Crystal record: KZn4Bi3 (R-3m)

KZn4Bi3 was modelled from KMg4Sb3 (R-3m; itself a constructed crystal) by replacing Sb by Bi, then replacing Mg by Zn.

How was it computed?
We optimised the atoms and lattice with plane-wave r2SCAN in VASP, keeping the symmetry. We then ran the hybrid HSE06 (VASP) on the result. For comparison we relaxed it with PBEsol (VASP) and the machine-learned potential PET-OMat-S.

Computing times, on virtual CPUs of a shared Intel Xeon server
Method | k-points | One run
r2SCAN (VASP) | 9×9×9 | 3 min on 16 CPUs
PBEsol (VASP) | 9×9×9 | 4.1 min on 2 CPUs
TASK (VASP) | 9×9×9 | 9.2 min on 8 CPUs
HSE06 (VASP) | 8×8×8 | 2 h on 16 CPUs
PET-OMat-S | n/a | under 1 s on 1 CPU
One run is the wall time to compute the 8-atom cell from scratch, at fixed geometry with those k-points, plus any analysis of its bands, orbitals and charges, which differs between methods. HSE06 (VASP) takes its exact exchange from every second k-point along each axis.

A machine-learned potential finds that this structure, once disturbed, distorts and gains at least 17 meV per atom. HSE06 tends to make a metal's bands too wide and its moments too large, so a GGA is often nearer to measurement. The density of states is a broadened average over interpolated bands, and can be 20% or more from the value at the Fermi level itself.

Where are the atoms?
The crystal is trigonal (R-3m). Its primitive cell in extended XYZ format, in Å:
8
Lattice="-4.5598 0 0 2.2799 -3.9489 0 2.2799 1.3163 12.6479" pbc="T T T"
Zn 0 0 7.495
Zn 0 -2.633 5.153
Zn -2.28 -1.316 3.238
Zn 2.28 -1.316 9.41
K 0 0 0
Bi 2.28 -1.316 6.324
Bi 0 0 10.2
Bi 0 -2.633 2.448

What is known of its stability?
At 0 K, PET-OMat-S finds a vibration that is very soft or unstable.

What does the calculation predict?
Formation energy (eV/atom): r2SCAN gives −0.051, PBEsol gives 0.028, PET-OMat-S gives 0.010
Volume per atom (Å³): r2SCAN gives 28.47, PBEsol gives 27.86, PET-OMat-S gives 30.05
Bulk modulus (GPa): PET-OMat-S gives 24
Density of states within 0.4 eV of E_F (states/eV per atom): r2SCAN gives 0.16, HSE06 gives 0.12, PBEsol gives 0.21

It has no band gap in r2SCAN, and the states at the Fermi level are mainly Bi p and Zn s. It has none in HSE06 either.